Relaxed structures from a DFT study of interstitial H in amorphous In-Ga-Zn oxide (In:Ga:Zn = 4:2:3)

They can include metastable forms and reference structures, such as a clean host or a free molecule. Learned potentials proposed many of the starting structures, and made any amorphous part.

A periodic cell (Ga16HIn32O96Zn24, charge +1), relaxed in HSE06:
169
Lattice="12.8314 0 0 0 12.8314 0 0 0 12.8314" pbc="T T T"
O 11.649 1.574 0.015
O 4.821 2.707 0.104
Zn 7.304 9.43 0.193
In 6.751 1.755 0.275
O 5.443 10.301 0.314
O 0.734 12.289 0.293
O 12.387 4.498 0.43
O 2.181 9.371 0.421
O 9.593 12.53 0.464
Zn 0.575 1.395 0.631
Zn 4.057 8.953 0.595
O 8.631 2.683 0.691
O 6.29 5.637 0.759
Zn 8.363 6.113 0.806
O 1.962 6.502 1.05
O 2.025 2.347 1.124
In 1.743 4.397 1.103
In 3.743 1.081 1.178
O 7.848 7.905 1.215
O 5.801 0.404 1.468
Zn 5.248 4.129 1.459
O 11.808 7.134 1.451
In 10.273 1.571 1.588
Zn 11.371 9.098 1.65
In 1.634 10.91 1.652
O 7.692 10.64 1.769
O 3.518 11.733 2.122
O 9.125 5.042 2.218
O 4.669 7.887 2.23
In 5.737 11.246 2.248
In 11.341 5.031 2.31
Zn 6.389 7.047 2.271
O 6.509 3.031 2.445
Zn 3.465 6.409 2.387
In 9.374 11.613 2.389
O 11.243 12.688 2.44
O 3.606 4.497 2.458
O 0.341 9.444 2.619
Ga 8.29 3.342 2.73
In 0.782 7.353 2.707
O 11.138 3.018 2.869
Zn 8.119 8.92 2.919
O 0.584 5.176 3.007
O 10.018 9.633 2.993
O 8.813 1.541 3.239
O 3.913 1.461 3.304
Zn 5.906 1.386 3.467
O 1.153 11.916 3.525
O 6.136 9.641 3.743
O 7.685 7.102 3.823
Ga 12.312 12.615 3.872
Zn 3.531 3.219 4.001
O 10.839 6.217 4.005
O 2.593 7.353 3.952
Ga 9.038 5.893 4.12
In 3.356 12.346 4.146
O 5.551 12.303 4.147
In 4.383 8.561 4.212
O 8.621 11.757 4.35
O 1.68 2.803 4.404
O 8.803 4.041 4.458
Ga 0.773 4.355 4.62
In 0.606 10.037 4.654
O 2.995 10.165 4.788
In 10.586 2.72 4.886
O 0.154 7.882 4.884
Zn 9.98 10.135 4.97
O 11.652 11.257 5
Ga 8.279 0.656 5.074
O 12.391 1.108 5.145
O 6.899 1.996 5.226
O 5.346 7.059 5.261
In 6.779 10.91 5.323
O 12.059 4.011 5.557
Ga 1.245 1.613 5.717
O 2.359 0.15 5.932
O 9.836 1.109 5.942
O 4.271 3.533 5.875
Zn 5.076 5.308 5.919
In 11.281 7.003 5.883
Zn 7.777 3.601 6.046
O 1.703 5.189 6.003
In 1.798 7.221 5.998
O 8.23 9.404 6.005
O 9.15 6.583 6.056
In 7.197 7.467 6.137
Zn 11.228 12.659 6.457
O 11.013 8.993 6.566
Ga 3.356 10.004 6.626
O 5.176 10.458 6.576
O 7.378 12.565 6.555
H 3.533 0.582 6.725
Zn 5.601 2.121 6.67
O 6.864 5.159 6.731
O 1.013 10.234 6.706
O 3.377 8.177 6.888
O 9.487 3.519 7.06
O 4.305 0.805 7.349
O 1.344 2.522 7.331
In 2.864 4.079 7.484
In 12.514 3.975 7.573
Zn 9.416 5.399 7.575
Ga 12.537 9.316 7.647
Zn 9.406 9.45 7.623
Zn 1.58 11.978 7.619
O 11.418 5.825 7.707
O 0.562 7.703 7.756
O 10.067 11.545 7.826
O 4.362 5.523 7.871
Ga 8.377 12.235 8.045
O 12.562 12.66 7.957
O 6.155 7.827 8.2
O 3.174 10.937 8.202
Ga 4.361 7.335 8.284
In 5.274 11.558 8.329
O 6.33 2.7 8.447
O 11.721 2.399 8.655
In 9.645 2.499 8.784
In 6.323 4.787 8.778
O 1.267 4.854 8.772
O 7.252 11.007 8.782
O 8.39 0.893 9.147
Ga 3.692 1.318 9.071
O 8.386 5.156 9.188
O 11.832 9.869 9.247
Ga 11.472 11.69 9.235
O 2.07 0.473 9.279
Ga 0.273 1.268 9.255
In 0.031 6.496 9.302
O 8.997 8.546 9.255
O 3.534 3.079 9.471
O 5.176 0.408 9.737
O 3.284 7.689 9.724
In 6.95 9.148 9.783
Zn 3.185 9.614 9.821
Ga 6.769 1.498 9.902
O 5.069 10.302 10.156
Zn 1.828 3.808 10.33
In 8.917 6.649 10.466
O 12.55 12.695 10.517
O 5.455 5.162 10.646
O 11.909 5.196 10.613
O 1.665 10.378 10.628
O 10.237 11.62 10.687
O 0.696 2.36 10.773
O 9.956 2.814 10.798
In 10.197 9.512 10.879
O 7.074 2.816 11.203
O 0.678 7.426 11.202
O 7.121 7.506 11.157
In 1.757 12.303 11.19
Zn 4.39 3.722 11.34
O 10.516 7.574 11.373
In 11.833 3.292 11.511
O 8.16 10.073 11.458
O 6.925 0.198 11.595
In 2.628 6.802 11.65
In 5.228 11.779 11.654
Zn 8.527 11.988 11.684
Ga 8.648 3.55 11.813
O 2.619 4.698 11.857
Ga 5.862 6.423 11.918
Zn 0.68 9.351 11.908
O 3.514 0.017 12.146
O 9.05 5.28 12.082
In 11.967 6.435 12.319
O 4.41 7.423 12.315
In 11.501 12.181 12.387
O 11.693 9.982 12.644

A periodic cell (Ga16HIn32O96Zn24, charge +1), relaxed in r2SCAN:
169
Lattice="12.8314 0 0 0 12.8314 0 0 0 12.8314" pbc="T T T"
O 11.677 1.572 0.007
O 4.817 2.701 0.122
Zn 7.321 9.451 0.204
In 6.77 1.778 0.345
O 5.465 10.296 0.329
O 0.745 12.29 0.289
O 12.405 4.481 0.426
O 2.208 9.35 0.413
O 9.602 12.54 0.468
Zn 0.592 1.395 0.637
Zn 4.085 8.946 0.599
O 8.676 2.713 0.737
O 6.331 5.621 0.758
Zn 8.41 6.165 0.774
O 1.985 6.519 1.048
In 1.749 4.398 1.105
In 3.74 1.076 1.19
O 2.027 2.341 1.151
O 7.86 7.926 1.214
O 5.806 0.399 1.501
Zn 5.245 4.144 1.457
O 11.809 7.143 1.453
In 10.316 1.579 1.599
In 1.65 10.909 1.643
Zn 11.367 9.104 1.653
O 7.708 10.648 1.781
O 3.538 11.725 2.131
O 9.135 5.086 2.204
O 4.693 7.887 2.229
In 11.346 5.042 2.308
Zn 6.409 7.03 2.265
In 5.741 11.247 2.274
O 6.521 3.023 2.418
O 3.601 4.494 2.441
Zn 3.496 6.405 2.387
In 9.395 11.617 2.401
O 11.27 12.686 2.443
O 0.341 9.463 2.605
Ga 8.311 3.365 2.696
In 0.797 7.363 2.705
O 11.126 3.034 2.909
Zn 8.109 8.934 2.941
O 0.595 5.181 3.005
O 10.025 9.628 3.013
O 8.813 1.523 3.219
O 3.898 1.478 3.315
Zn 5.876 1.414 3.493
O 1.174 11.943 3.531
O 7.681 7.126 3.822
O 6.156 9.652 3.757
Ga 12.331 12.643 3.885
Zn 3.514 3.243 4.016
O 10.846 6.242 4.005
O 2.618 7.33 3.957
Ga 9.041 5.92 4.105
In 4.395 8.568 4.223
O 5.552 12.327 4.191
In 3.348 12.36 4.163
O 1.649 2.794 4.412
O 8.768 4.064 4.432
O 8.608 11.749 4.383
Ga 0.748 4.352 4.621
In 0.617 10.048 4.653
O 2.988 10.166 4.791
O 0.167 7.896 4.871
Ga 8.325 0.682 4.976
In 10.558 2.755 4.952
Zn 10.006 10.113 4.989
O 11.659 11.267 4.997
O 12.387 1.121 5.175
O 6.925 1.99 5.184
O 5.361 7.074 5.28
In 6.778 10.934 5.354
O 12.027 4.061 5.571
Ga 1.248 1.614 5.748
O 4.184 3.649 5.804
O 9.83 1.078 5.942
Zn 5.064 5.322 5.895
In 11.303 7.006 5.897
O 2.383 0.165 5.97
Zn 7.691 3.634 5.989
In 1.809 7.207 5.998
O 8.239 9.438 6.022
O 1.597 5.181 6.063
O 9.153 6.602 6.052
In 7.2 7.492 6.172
Zn 11.234 12.659 6.456
O 11.022 9.017 6.561
Ga 3.33 9.997 6.642
O 5.168 10.442 6.582
O 7.317 12.68 6.631
H 3.612 0.59 6.72
O 1.039 10.257 6.717
O 6.864 5.178 6.75
Zn 6.092 1.558 6.864
O 3.387 8.167 6.9
O 9.448 3.498 6.984
O 4.378 0.762 7.373
O 1.32 2.494 7.391
In 2.893 4.066 7.465
Zn 9.395 5.378 7.525
In 12.54 4.025 7.587
Ga 12.549 9.34 7.649
Zn 9.419 9.476 7.636
Zn 1.609 11.995 7.643
O 11.387 5.847 7.74
O 0.554 7.715 7.739
O 10.074 11.545 7.815
O 4.387 5.519 7.898
O 12.576 12.686 7.939
Ga 8.398 12.254 8.08
O 6.165 7.839 8.212
O 3.175 10.908 8.24
Ga 4.371 7.328 8.304
In 5.272 11.501 8.371
O 6.446 2.603 8.502
O 11.699 2.461 8.681
In 9.594 2.596 8.803
In 6.313 4.715 8.772
O 1.313 4.878 8.794
O 7.283 10.981 8.77
Ga 3.745 1.315 9.081
O 8.454 0.874 9.221
Ga 0.307 1.325 9.185
O 8.44 5.016 9.185
O 9.021 8.517 9.238
O 11.845 9.894 9.25
Ga 11.487 11.725 9.234
O 2.108 0.474 9.252
In 0.051 6.521 9.318
O 3.595 3.081 9.473
O 3.274 7.683 9.734
O 5.205 0.376 9.78
In 6.976 9.12 9.806
Zn 3.178 9.6 9.856
Ga 6.831 1.447 10.015
O 5.082 10.264 10.191
Zn 1.879 3.822 10.331
In 8.986 6.591 10.408
O 12.555 12.737 10.497
O 5.474 5.135 10.647
O 11.898 5.191 10.595
O 1.653 10.386 10.632
O 0.756 2.357 10.747
O 10.242 11.622 10.683
O 9.959 2.774 10.836
In 10.221 9.506 10.87
O 7.189 7.445 11.137
O 0.689 7.437 11.215
In 1.756 12.334 11.168
O 7.091 2.828 11.271
O 10.55 7.565 11.346
Zn 4.414 3.705 11.359
In 11.865 3.272 11.471
O 8.171 10.072 11.459
O 6.954 0.204 11.64
In 2.651 6.813 11.677
In 5.231 11.779 11.673
Zn 8.552 11.988 11.69
Ga 8.681 3.56 11.851
O 2.651 4.694 11.874
Ga 5.903 6.402 11.91
Zn 0.684 9.354 11.92
O 9.128 5.287 12.091
O 3.514 0.023 12.155
In 11.976 6.418 12.322
O 4.466 7.431 12.306
In 11.515 12.188 12.379
O 11.7 9.975 12.648

A periodic cell (Ga16HIn32O96Zn24, charge +1), relaxed in HSE06:
169
Lattice="12.8314 0 0 0 12.8314 0 0 0 12.8314" pbc="T T T"
O 11.673 1.574 0.012
O 4.83 2.703 0.112
Zn 7.319 9.452 0.21
In 6.77 1.775 0.334
O 5.458 10.303 0.335
O 0.747 12.283 0.294
O 12.396 4.498 0.432
O 2.207 9.372 0.426
O 9.624 12.525 0.475
Zn 0.594 1.385 0.632
Zn 4.081 8.943 0.596
O 8.678 2.693 0.718
O 6.318 5.635 0.761
Zn 8.391 6.146 0.793
O 1.96 6.513 1.047
O 2.029 2.352 1.121
In 1.749 4.403 1.095
In 3.747 1.092 1.181
O 7.858 7.925 1.222
O 5.799 0.401 1.478
Zn 5.253 4.14 1.453
O 11.811 7.138 1.456
In 10.313 1.571 1.594
Zn 11.378 9.102 1.659
In 1.653 10.91 1.656
O 7.704 10.663 1.784
O 3.533 11.729 2.14
O 9.138 5.072 2.213
O 4.685 7.886 2.238
In 11.344 5.043 2.312
Zn 6.405 7.042 2.267
In 5.742 11.258 2.271
O 6.535 3.023 2.411
O 3.6 4.505 2.417
Zn 3.469 6.416 2.38
In 9.391 11.617 2.406
O 11.252 12.693 2.467
O 0.354 9.448 2.619
Ga 8.322 3.354 2.7
In 0.789 7.355 2.714
O 11.105 3.037 2.894
Zn 8.114 8.934 2.936
O 0.583 5.185 3.008
O 10.023 9.64 3.009
O 8.811 1.519 3.208
O 3.901 1.479 3.3
Zn 5.878 1.42 3.489
O 1.167 11.92 3.534
O 7.687 7.117 3.825
O 6.143 9.667 3.755
Ga 12.33 12.624 3.893
Zn 3.503 3.25 3.992
O 10.842 6.221 4.019
O 2.607 7.345 3.961
Ga 9.039 5.909 4.118
In 4.395 8.569 4.214
O 5.552 12.328 4.179
In 3.358 12.361 4.154
O 1.641 2.803 4.386
O 8.782 4.051 4.44
O 8.601 11.755 4.379
Ga 0.75 4.359 4.621
In 0.618 10.04 4.658
O 3.006 10.162 4.799
In 10.569 2.754 4.928
O 0.16 7.894 4.886
Ga 8.335 0.684 4.975
Zn 10.004 10.115 4.989
O 11.661 11.255 5.005
O 12.41 1.102 5.174
O 6.934 1.982 5.192
O 5.369 7.109 5.295
In 6.776 10.937 5.345
O 12.039 4.024 5.57
Ga 1.265 1.623 5.725
O 4.157 3.695 5.775
O 2.396 0.17 5.948
O 9.849 1.093 5.916
Zn 5.074 5.343 5.901
In 11.295 6.997 5.899
Zn 7.708 3.63 6.003
In 1.801 7.222 6.002
O 8.233 9.44 6.024
O 1.589 5.204 6.052
O 9.149 6.595 6.061
In 7.207 7.495 6.175
Zn 11.248 12.665 6.461
O 11.018 8.995 6.567
Ga 3.362 9.994 6.637
O 5.182 10.475 6.593
O 7.338 12.675 6.627
H 3.618 0.596 6.715
O 6.859 5.173 6.747
O 1.024 10.248 6.711
Zn 6.107 1.533 6.874
O 3.377 8.168 6.91
O 9.439 3.493 7.026
O 1.358 2.519 7.348
O 4.37 0.774 7.37
In 2.894 4.083 7.44
In 12.558 4.002 7.573
Zn 9.409 5.375 7.551
Ga 12.545 9.327 7.646
Zn 9.422 9.463 7.639
Zn 1.61 11.992 7.623
O 11.412 5.824 7.719
O 0.556 7.711 7.756
O 10.074 11.55 7.822
O 4.391 5.519 7.906
O 12.578 12.668 7.96
Ga 8.395 12.239 8.083
O 6.162 7.864 8.209
O 3.177 10.907 8.226
Ga 4.378 7.328 8.301
In 5.264 11.501 8.39
O 6.446 2.607 8.5
O 11.724 2.425 8.64
In 9.64 2.534 8.79
In 6.323 4.716 8.768
O 1.308 4.868 8.777
O 7.268 10.991 8.779
Ga 3.736 1.318 9.073
O 8.454 0.869 9.211
Ga 0.293 1.292 9.226
O 8.402 5.111 9.185
O 11.837 9.88 9.244
Ga 11.49 11.702 9.24
O 2.101 0.479 9.268
In 0.054 6.499 9.308
O 9.014 8.537 9.258
O 3.586 3.077 9.47
O 3.298 7.682 9.741
O 5.201 0.384 9.767
In 6.973 9.135 9.806
Zn 3.179 9.598 9.846
Ga 6.829 1.446 10.005
O 5.081 10.284 10.2
Zn 1.872 3.807 10.312
In 8.942 6.624 10.446
O 12.564 12.714 10.512
O 5.495 5.129 10.649
O 11.928 5.202 10.613
O 1.667 10.385 10.64
O 0.723 2.368 10.75
O 10.255 11.611 10.691
O 9.978 2.821 10.806
In 10.218 9.504 10.881
O 0.692 7.431 11.209
O 7.15 7.482 11.154
In 1.766 12.317 11.178
O 7.105 2.805 11.266
Zn 4.405 3.712 11.346
O 10.526 7.566 11.372
In 11.863 3.293 11.5
O 8.178 10.071 11.467
O 6.948 0.194 11.634
In 2.642 6.798 11.659
In 5.231 11.783 11.686
Zn 8.555 11.981 11.707
Ga 8.682 3.554 11.837
O 2.636 4.695 11.858
Ga 5.885 6.405 11.912
Zn 0.697 9.351 11.925
O 9.081 5.286 12.087
O 3.514 0.017 12.16
In 11.98 6.437 12.322
O 4.434 7.404 12.324
In 11.522 12.177 12.382
O 11.705 9.977 12.65

A periodic cell (Ga16HIn32O96Zn24, charge +1), relaxed in r2SCAN:
169
Lattice="12.8314 0 0 0 12.8314 0 0 0 12.8314" pbc="T T T"
O 11.703 1.515 0.066
O 4.779 2.705 0.103
Zn 7.323 9.46 0.167
In 6.759 1.796 0.299
O 5.464 10.3 0.269
O 0.72 12.176 0.289
O 2.194 9.173 0.39
O 9.592 12.521 0.444
O 12.376 4.431 0.484
Zn 4.124 8.951 0.553
O 8.663 2.737 0.716
O 6.228 5.659 0.726
Zn 8.328 6.119 0.794
Zn 0.548 1.206 0.86
In 3.741 1.05 1.2
O 1.973 2.24 1.25
In 1.685 4.281 1.229
O 7.818 7.908 1.182
O 1.947 6.411 1.28
Zn 5.203 4.132 1.447
O 11.764 7.106 1.42
O 5.806 0.397 1.464
In 10.257 1.559 1.592
Zn 11.371 9.08 1.624
In 1.682 10.805 1.618
O 7.696 10.617 1.763
O 3.535 11.665 2.144
O 9.084 5.062 2.211
O 4.607 7.827 2.185
In 5.728 11.23 2.238
In 11.306 4.996 2.324
Zn 6.365 7.075 2.272
O 6.494 3.032 2.396
In 9.382 11.61 2.37
O 11.261 12.694 2.429
O 3.596 4.42 2.53
Zn 3.474 6.313 2.598
O 0.339 9.403 2.609
Ga 8.281 3.33 2.727
In 0.706 7.312 2.816
O 11.073 3.001 2.922
Zn 8.136 8.917 2.9
O 10.037 9.616 2.97
O 0.541 5.127 3.07
O 8.728 1.483 3.197
O 3.927 1.442 3.325
O 1.138 11.914 3.434
Zn 5.922 1.371 3.455
O 6.133 9.592 3.712
O 7.674 7.113 3.802
Ga 12.33 12.644 3.87
O 10.827 6.251 3.979
O 2.58 7.334 4.027
Zn 3.548 3.161 4.096
Ga 9.026 5.885 4.097
O 5.572 12.285 4.14
In 4.365 8.56 4.22
In 3.351 12.362 4.191
O 8.639 11.729 4.338
O 1.678 2.787 4.467
O 8.772 4.034 4.453
In 0.633 10.074 4.647
Ga 0.764 4.332 4.689
O 2.984 10.176 4.755
O 0.14 7.878 4.915
Zn 10.003 10.148 4.949
Ga 8.265 0.644 5.024
In 10.579 2.739 4.98
O 11.666 11.271 4.994
O 12.338 1.162 5.132
O 6.879 1.995 5.196
O 5.332 7.027 5.268
In 6.786 10.889 5.304
O 12.027 4.094 5.616
O 2.162 0.041 5.85
Ga 1.218 1.583 5.77
O 9.795 1.081 5.949
O 4.282 3.503 5.926
Zn 5.104 5.252 5.892
In 11.259 7.007 5.894
Zn 7.736 3.563 6.047
O 9.152 6.571 6.027
O 8.277 9.414 5.952
O 1.71 5.171 6.054
In 1.767 7.21 6.075
In 7.225 7.489 6.084
Zn 11.225 12.67 6.441
O 7.364 12.574 6.531
O 11.035 9.011 6.58
Ga 3.339 10.051 6.603
O 5.196 10.38 6.56
Zn 5.612 1.966 6.672
O 6.892 5.157 6.73
O 1.057 10.218 6.705
O 3.383 8.212 6.834
O 9.491 3.51 7.018
O 4.42 0.69 7.388
O 1.285 2.494 7.408
In 2.877 4.08 7.539
Zn 9.362 5.385 7.534
In 12.506 4.039 7.643
Zn 9.414 9.517 7.59
Zn 1.646 12.05 7.581
Ga 12.563 9.34 7.654
O 4.394 5.566 7.846
O 11.358 5.876 7.768
O 0.592 7.728 7.842
O 10.079 11.559 7.807
O 12.581 12.702 7.916
Ga 4.529 7.399 8.043
Ga 8.402 12.304 8.018
O 6.303 7.859 8.094
O 3.196 10.972 8.18
In 5.298 11.712 8.21
O 6.399 2.684 8.44
O 11.698 2.449 8.701
In 9.612 2.59 8.831
In 6.307 4.747 8.77
O 1.28 4.934 8.797
O 7.259 11.089 8.763
Ga 3.742 1.331 8.984
Ga 0.352 1.347 9.144
O 2.11 0.474 9.241
O 8.417 0.919 9.175
O 8.417 5.047 9.2
O 8.977 8.578 9.197
Ga 11.5 11.757 9.212
O 11.878 9.926 9.253
In 12.754 6.549 9.381
O 3.532 3.105 9.457
O 3.6 7.887 9.594
In 6.962 9.229 9.743
Zn 3.22 9.809 9.785
O 5.17 0.489 9.883
Ga 6.788 1.523 9.946
O 5.109 10.37 10.122
Zn 1.807 3.923 10.378
In 8.904 6.665 10.369
H 4.113 7.734 10.428
O 12.547 12.761 10.494
O 5.413 5.137 10.627
O 12.013 5.066 10.65
O 0.805 2.348 10.728
O 1.689 10.418 10.666
O 10.243 11.63 10.652
In 10.247 9.5 10.801
O 9.977 2.785 10.867
O 10.721 7.493 10.976
O 7.094 7.493 11.084
O 7.102 2.878 11.239
In 1.738 12.399 11.164
Zn 4.344 3.701 11.335
O 0.66 7.412 11.278
O 8.212 10.053 11.439
In 11.908 3.158 11.528
O 6.99 0.234 11.631
In 5.242 11.851 11.621
Zn 8.551 11.991 11.635
Ga 8.693 3.606 11.839
Ga 5.842 6.404 11.873
Zn 0.648 9.364 11.855
O 2.586 4.695 11.992
O 4.359 7.498 12.045
O 9.139 5.362 12.079
In 2.438 6.822 12.145
O 3.479 12.802 12.215
In 11.847 6.335 12.313
In 11.498 12.162 12.355
O 11.66 9.916 12.596

A periodic cell (Ga16HIn32O96Zn24, charge +1), relaxed in HSE06:
169
Lattice="12.8314 0 0 0 12.8314 0 0 0 12.8314" pbc="T T T"
O 11.68 1.549 0.034
O 4.797 2.698 0.112
Zn 7.307 9.453 0.162
In 6.751 1.77 0.292
O 5.443 10.304 0.277
O 0.736 12.21 0.29
O 2.17 9.216 0.416
O 9.613 12.521 0.448
O 12.377 4.479 0.457
Zn 4.094 8.953 0.55
O 8.646 2.7 0.694
O 6.183 5.685 0.736
Zn 0.555 1.27 0.762
Zn 8.3 6.105 0.816
In 3.745 1.048 1.2
O 1.991 2.262 1.217
In 1.697 4.291 1.232
O 7.801 7.906 1.193
O 1.941 6.415 1.266
O 5.804 0.402 1.479
Zn 5.216 4.122 1.456
O 11.798 7.115 1.451
In 10.261 1.559 1.575
Zn 11.39 9.091 1.632
In 1.664 10.829 1.638
O 7.688 10.632 1.754
O 3.523 11.679 2.149
O 9.094 5.046 2.216
O 4.598 7.846 2.196
In 5.726 11.233 2.235
In 11.316 5.01 2.316
Zn 6.355 7.092 2.285
O 6.508 3.036 2.413
In 9.373 11.611 2.362
O 11.24 12.697 2.437
O 3.599 4.436 2.52
Zn 3.466 6.329 2.586
O 0.351 9.4 2.636
Ga 8.29 3.324 2.733
In 0.716 7.317 2.823
O 11.093 3.01 2.875
Zn 8.139 8.92 2.888
O 10.029 9.632 2.96
O 0.548 5.133 3.061
O 8.772 1.505 3.206
O 3.927 1.436 3.318
Zn 5.921 1.369 3.458
O 1.123 11.889 3.453
O 6.132 9.599 3.714
O 7.692 7.099 3.809
Ga 12.316 12.617 3.865
O 10.834 6.226 3.989
O 2.581 7.335 4.028
Zn 3.542 3.161 4.074
Ga 9.036 5.869 4.111
O 5.566 12.274 4.135
In 4.369 8.564 4.22
In 3.363 12.354 4.186
O 8.627 11.744 4.318
O 1.674 2.795 4.434
O 8.805 4.019 4.459
Ga 0.766 4.335 4.679
In 0.627 10.066 4.661
O 2.993 10.17 4.756
In 10.599 2.708 4.91
O 0.147 7.866 4.926
Zn 9.982 10.16 4.94
Ga 8.279 0.646 5.036
O 11.655 11.257 5
O 12.354 1.137 5.117
O 6.894 1.986 5.206
O 5.346 7.045 5.264
In 6.786 10.89 5.3
O 12.035 4.033 5.59
Ga 1.234 1.585 5.732
O 2.184 0.048 5.833
O 9.817 1.099 5.939
O 4.275 3.513 5.908
Zn 5.116 5.26 5.888
In 11.264 6.997 5.885
O 9.165 6.56 6.04
O 8.288 9.414 5.951
Zn 7.775 3.559 6.061
O 1.69 5.18 6.056
In 1.777 7.213 6.067
In 7.242 7.476 6.076
Zn 11.237 12.668 6.45
O 7.396 12.556 6.521
O 11.053 8.972 6.606
Ga 3.353 10.052 6.594
O 5.198 10.405 6.557
Zn 5.601 1.987 6.67
O 6.889 5.148 6.709
O 1.043 10.207 6.705
O 3.39 8.214 6.82
O 9.494 3.514 7.074
O 4.431 0.69 7.398
O 1.323 2.509 7.35
In 2.886 4.073 7.514
In 12.524 3.983 7.6
Zn 9.415 5.392 7.576
Zn 9.432 9.479 7.6
Zn 1.64 12.056 7.562
O 11.432 5.845 7.725
Ga 12.575 9.311 7.673
O 4.394 5.565 7.838
O 10.083 11.552 7.82
O 0.647 7.724 7.865
O 12.58 12.679 7.94
Ga 4.545 7.398 8.018
Ga 8.4 12.274 8.019
O 6.31 7.873 8.072
O 3.19 10.978 8.161
In 5.288 11.711 8.211
O 6.396 2.703 8.434
O 11.724 2.415 8.681
O 7.238 11.08 8.745
In 9.651 2.51 8.809
In 6.326 4.765 8.755
O 1.287 4.858 8.806
Ga 3.74 1.32 8.984
O 8.404 0.901 9.164
Ga 0.324 1.3 9.213
O 8.376 5.18 9.187
O 8.993 8.588 9.237
Ga 11.506 11.716 9.221
O 2.101 0.491 9.273
In 0.024 6.473 9.339
O 11.869 9.892 9.268
O 3.544 3.093 9.451
O 3.614 7.883 9.566
In 6.96 9.24 9.734
Zn 3.227 9.799 9.756
O 5.172 0.484 9.876
Ga 6.774 1.521 9.918
O 5.106 10.383 10.113
Zn 1.866 3.84 10.378
H 4.1 7.721 10.406
In 8.845 6.698 10.45
O 12.568 12.722 10.508
O 5.438 5.146 10.623
O 11.908 5.168 10.638
O 1.71 10.403 10.663
O 10.258 11.634 10.668
O 0.74 2.368 10.757
O 9.972 2.832 10.825
In 10.214 9.526 10.843
O 7.03 7.55 11.103
O 7.075 2.841 11.225
In 1.764 12.359 11.176
Zn 4.396 3.701 11.336
O 0.656 7.408 11.258
O 10.488 7.575 11.329
O 8.18 10.084 11.435
In 11.875 3.245 11.524
O 6.972 0.217 11.641
In 5.245 11.838 11.619
Zn 8.553 12.002 11.658
Ga 8.655 3.573 11.819
Ga 5.811 6.421 11.878
Zn 0.661 9.374 11.867
O 2.59 4.683 11.985
O 4.308 7.494 12.036
O 9 5.322 12.077
In 2.418 6.783 12.131
O 3.496 12.804 12.211
In 11.859 6.404 12.324
In 11.514 12.171 12.365
O 11.693 9.963 12.62
